Relaxed structures: NaBeP

In NaBeP, every Na atom was replaced by Li, K, Rb or Hg. Each began in the structure of NaBeP, and the atoms and the lattice relaxed within its symmetry.

NaBeP (P63/mmc), relaxed in r2SCAN (VASP):
{"group": "P6_3/mmc", "cell": {"a": 3.677, "c": 8.714}, "sites": [["Be", "2c", "1/3", "2/3", 0.25], ["Na", "2a", 0, 0, 0], ["P", "2d", "1/3", "2/3", 0.75]]}

NaBeP (P63/mmc), relaxed in PBEsol (Quantum ESPRESSO):
{"group": "P6_3/mmc", "cell": {"a": 3.665, "c": 8.687}, "sites": [["Be", "2c", "1/3", "2/3", 0.25], ["Na", "2a", 0, 0, 0], ["P", "2d", "1/3", "2/3", 0.75]]}

NaBeP (P63/mmc), relaxed in LDA (VASP):
{"group": "P6_3/mmc", "cell": {"a": 3.637, "c": 8.508}, "sites": [["Be", "2c", "1/3", "2/3", 0.25], ["Na", "2a", 0, 0, 0], ["P", "2d", "1/3", "2/3", 0.75]]}

NaBeP (P63/mmc), relaxed in optPBE-vdW (VASP):
{"group": "P6_3/mmc", "cell": {"a": 3.694, "c": 8.777}, "sites": [["Be", "2c", "1/3", "2/3", 0.25], ["Na", "2a", 0, 0, 0], ["P", "2d", "1/3", "2/3", 0.75]]}

NaBeP (P63/mmc), relaxed in revTPSS (VASP):
{"group": "P6_3/mmc", "cell": {"a": 3.686, "c": 8.749}, "sites": [["Be", "2c", "1/3", "2/3", 0.25], ["Na", "2a", 0, 0, 0], ["P", "2d", "1/3", "2/3", 0.75]]}

LiBeP (P63/mmc), relaxed in PBEsol (Quantum ESPRESSO):
{"group": "P6_3/mmc", "cell": {"a": 3.614, "c": 7.2}, "sites": [["Be", "2c", "1/3", "2/3", 0.25], ["Li", "2a", 0, 0, 0], ["P", "2d", "1/3", "2/3", 0.75]]}

LiBeP (P63/mmc), relaxed in LDA (VASP):
{"group": "P6_3/mmc", "cell": {"a": 3.589, "c": 7.119}, "sites": [["Be", "2c", "1/3", "2/3", 0.25], ["Li", "2a", 0, 0, 0], ["P", "2d", "1/3", "2/3", 0.75]]}

LiBeP (P63/mmc), relaxed in optPBE-vdW (VASP):
{"group": "P6_3/mmc", "cell": {"a": 3.634, "c": 7.441}, "sites": [["Be", "2c", "1/3", "2/3", 0.25], ["Li", "2a", 0, 0, 0], ["P", "2d", "1/3", "2/3", 0.75]]}

LiBeP (P63/mmc), relaxed in revTPSS (VASP):
{"group": "P6_3/mmc", "cell": {"a": 3.631, "c": 7.312}, "sites": [["Be", "2c", "1/3", "2/3", 0.25], ["Li", "2a", 0, 0, 0], ["P", "2d", "1/3", "2/3", 0.75]]}

KBeP (P63/mmc), relaxed in PBEsol (Quantum ESPRESSO):
{"group": "P6_3/mmc", "cell": {"a": 3.72, "c": 10.159}, "sites": [["Be", "2c", "1/3", "2/3", 0.25], ["K", "2a", 0, 0, 0], ["P", "2d", "1/3", "2/3", 0.75]]}

KBeP (P63/mmc), relaxed in LDA (VASP):
{"group": "P6_3/mmc", "cell": {"a": 3.69, "c": 9.989}, "sites": [["Be", "2c", "1/3", "2/3", 0.25], ["K", "2a", 0, 0, 0], ["P", "2d", "1/3", "2/3", 0.75]]}

KBeP (P63/mmc), relaxed in optPBE-vdW (VASP):
{"group": "P6_3/mmc", "cell": {"a": 3.755, "c": 10.32}, "sites": [["Be", "2c", "1/3", "2/3", 0.25], ["K", "2a", 0, 0, 0], ["P", "2d", "1/3", "2/3", 0.75]]}

KBeP (P63/mmc), relaxed in revTPSS (VASP):
{"group": "P6_3/mmc", "cell": {"a": 3.747, "c": 10.316}, "sites": [["Be", "2c", "1/3", "2/3", 0.25], ["K", "2a", 0, 0, 0], ["P", "2d", "1/3", "2/3", 0.75]]}

RbBeP (P63/mmc), relaxed in PBEsol (Quantum ESPRESSO):
{"group": "P6_3/mmc", "cell": {"a": 3.74, "c": 10.8}, "sites": [["Be", "2c", "1/3", "2/3", 0.25], ["P", "2d", "1/3", "2/3", 0.75], ["Rb", "2a", 0, 0, 0]]}

RbBeP (P63/mmc), relaxed in LDA (VASP):
{"group": "P6_3/mmc", "cell": {"a": 3.707, "c": 10.659}, "sites": [["Be", "2c", "1/3", "2/3", 0.25], ["P", "2d", "1/3", "2/3", 0.75], ["Rb", "2a", 0, 0, 0]]}

RbBeP (P63/mmc), relaxed in optPBE-vdW (VASP):
{"group": "P6_3/mmc", "cell": {"a": 3.779, "c": 11.007}, "sites": [["Be", "2c", "1/3", "2/3", 0.25], ["P", "2d", "1/3", "2/3", 0.75], ["Rb", "2a", 0, 0, 0]]}

RbBeP (P63/mmc), relaxed in revTPSS (VASP):
{"group": "P6_3/mmc", "cell": {"a": 3.766, "c": 10.963}, "sites": [["Be", "2c", "1/3", "2/3", 0.25], ["P", "2d", "1/3", "2/3", 0.75], ["Rb", "2a", 0, 0, 0]]}

HgBeP (P63/mmc), unstable to distortion according to a learned potential, relaxed in PBEsol (Quantum ESPRESSO):
{"group": "P6_3/mmc", "cell": {"a": 3.656, "c": 8.718}, "sites": [["Be", "2c", "1/3", "2/3", 0.25], ["Hg", "2a", 0, 0, 0], ["P", "2d", "1/3", "2/3", 0.75]]}

HgBeP (P63/mmc), unstable to distortion according to a learned potential, relaxed in LDA (VASP):
{"group": "P6_3/mmc", "cell": {"a": 3.634, "c": 8.648}, "sites": [["Be", "2c", "1/3", "2/3", 0.25], ["Hg", "2a", 0, 0, 0], ["P", "2d", "1/3", "2/3", 0.75]]}

HgBeP (P63/mmc), unstable to distortion according to a learned potential, relaxed in optPBE-vdW (VASP):
{"group": "P6_3/mmc", "cell": {"a": 3.679, "c": 9.591}, "sites": [["Be", "2c", "1/3", "2/3", 0.25], ["Hg", "2a", 0, 0, 0], ["P", "2d", "1/3", "2/3", 0.75]]}

HgBeP (P63/mmc), unstable to distortion according to a learned potential, relaxed in revTPSS (VASP):
{"group": "P6_3/mmc", "cell": {"a": 3.654, "c": 8.978}, "sites": [["Be", "2c", "1/3", "2/3", 0.25], ["Hg", "2a", 0, 0, 0], ["P", "2d", "1/3", "2/3", 0.75]]}

HgBeP (P63/mmc), held on the lattice of NaBeP, relaxed in r2SCAN (VASP):
{"group": "P6_3/mmc", "cell": {"a": 3.677, "c": 8.714}, "sites": [["Be", "2c", "1/3", "2/3", 0.25], ["Hg", "2a", 0, 0, 0], ["P", "2d", "1/3", "2/3", 0.75]]}

HgBeP (P63/mmc), held on the lattice of NaBeP, relaxed in PBEsol (Quantum ESPRESSO):
{"group": "P6_3/mmc", "cell": {"a": 3.665, "c": 8.688}, "sites": [["Be", "2c", "1/3", "2/3", 0.25], ["Hg", "2a", 0, 0, 0], ["P", "2d", "1/3", "2/3", 0.75]]}

HgBeP (P63/mmc), held on the lattice of NaBeP, relaxed in LDA (VASP):
{"group": "P6_3/mmc", "cell": {"a": 3.637, "c": 8.509}, "sites": [["Be", "2c", "1/3", "2/3", 0.25], ["Hg", "2a", 0, 0, 0], ["P", "2d", "1/3", "2/3", 0.75]]}

HgBeP (P63/mmc), held on the lattice of NaBeP, relaxed in optPBE-vdW (VASP):
{"group": "P6_3/mmc", "cell": {"a": 3.694, "c": 8.778}, "sites": [["Be", "2c", "1/3", "2/3", 0.25], ["Hg", "2a", 0, 0, 0], ["P", "2d", "1/3", "2/3", 0.75]]}

HgBeP (P63/mmc), held on the lattice of NaBeP, relaxed in revTPSS (VASP):
{"group": "P6_3/mmc", "cell": {"a": 3.686, "c": 8.748}, "sites": [["Be", "2c", "1/3", "2/3", 0.25], ["Hg", "2a", 0, 0, 0], ["P", "2d", "1/3", "2/3", 0.75]]}
